Relaxed structures from a DFT study of the recoil ejection of AlF from the surface of fluorinated α-Al2O3(0001), with 15.3 bridging F per nm²; 2 Al-F and 1 F-Al bonds to the surface and whose Al lies 0.84 Å below the highest atom

They can include metastable forms, forms that only their symmetry keeps from distorting, and reference structures, such as a clean host or a free molecule. Many lattices were held, and may come from another functional. Learned potentials proposed many of the starting structures, and made any amorphous part.

A slab (42 Al, 42 F and 42 O atoms), relaxed in r2SCAN with the first 28 atoms held:
126
Lattice="12.5758 0 0 -6.2879 10.891 0 0 0 20.3" pbc="T T F"
F 10.91 0.639 2
F 1.388 1.123 2.001
F 3.873 1.349 2.001
F 6.419 2.195 2.001
F 9.472 2.679 2
F -0.618 2.905 2
F 1.928 3.751 2
F 4.981 4.235 2
F 7.466 4.461 2
F -2.563 5.307 2
F 0.489 5.791 2
F 2.975 6.017 2
F 5.521 6.863 2
F -4.002 7.347 2
F -1.516 7.573 2
F 1.03 8.419 2.001
F 4.082 8.903 2
F 6.568 9.129 2
F -3.462 9.975 2
F -0.409 10.459 2
F 2.077 10.684 2
Al 5.391 1.038 2.824
Al 0.899 2.593 2.824
Al 8.984 4.149 2.824
Al 4.492 5.705 2.824
Al 0.001 7.261 2.824
Al -4.491 8.817 2.824
Al 3.594 10.373 2.824
Al 2.696 0.519 3.151
Al 10.78 2.075 3.151
Al 6.289 3.631 3.152
Al 1.798 5.186 3.152
Al -2.694 6.742 3.152
Al 5.39 8.298 3.151
Al 0.899 9.854 3.152
O 4.28 0.077 4.066
O 6.778 0.556 4.066
O 9.605 0.924 4.065
O -0.212 1.632 4.065
O 2.286 2.112 4.066
O 5.114 2.48 4.065
O 7.873 3.188 4.066
O 10.371 3.668 4.065
O 0.622 4.035 4.066
O 3.382 4.744 4.066
O 5.879 5.224 4.065
O 8.707 5.591 4.065
O -1.11 6.3 4.065
O 1.388 6.78 4.065
O 4.215 7.147 4.065
O 6.975 7.856 4.065
O -3.103 8.335 4.065
O -0.276 8.703 4.065
O 2.483 9.412 4.065
O 4.981 9.891 4.065
O -4.767 10.259 4.066
Al 0.001 0 4.882
Al 8.085 1.556 4.882
Al 3.594 3.112 4.882
Al -0.898 4.668 4.882
Al 7.187 6.224 4.882
Al 2.695 7.779 4.882
Al -1.796 9.335 4.882
Al 5.39 1.038 5.424
Al 0.899 2.594 5.424
Al 8.983 4.149 5.424
Al 4.492 5.705 5.424
Al 0.001 7.261 5.425
Al -4.491 8.817 5.424
Al 3.594 10.372 5.424
O 8.361 0.113 6.242
O 11.189 0.483 6.242
O 1.112 0.961 6.242
O 3.87 1.669 6.242
O 6.697 2.039 6.242
O 9.197 2.517 6.242
O -0.622 3.225 6.242
O 2.206 3.594 6.242
O 4.706 4.073 6.242
O 7.463 4.781 6.242
O -2.285 5.15 6.242
O 0.214 5.628 6.242
O 2.972 6.336 6.242
O 5.799 6.706 6.242
O 8.299 7.184 6.242
O -1.52 7.892 6.242
O 1.308 8.262 6.242
O 3.807 8.74 6.242
O 6.565 9.448 6.242
O -3.184 9.818 6.242
O -0.684 10.296 6.242
Al 2.696 0.519 7.163
Al 10.78 2.075 7.163
Al 6.289 3.631 7.163
Al 1.797 5.187 7.163
Al -2.694 6.742 7.163
Al 5.391 8.298 7.164
Al 0.899 9.854 7.164
Al 0.001 0 7.475
Al 8.085 1.556 7.476
Al 3.594 3.112 7.476
Al -0.897 4.668 7.476
Al 7.187 6.223 7.476
Al 2.695 7.78 7.476
Al -1.796 9.335 7.476
F 7.057 0.4 8.311
F 9.601 1.243 8.31
F -0.486 1.469 8.311
F 2.565 1.956 8.31
F 5.109 2.799 8.311
F 7.598 3.025 8.311
F -1.926 3.512 8.31
F 0.618 4.355 8.311
F 3.107 4.581 8.311
F 6.158 5.068 8.311
F 8.702 5.911 8.31
F -1.384 6.137 8.31
F 1.667 6.624 8.311
F 4.211 7.467 8.311
F 6.7 7.692 8.311
F -2.825 8.179 8.31
F -0.281 9.022 8.311
F 2.209 9.248 8.311
F 5.26 9.735 8.31
F -4.772 10.579 8.311
F -2.283 10.804 8.311
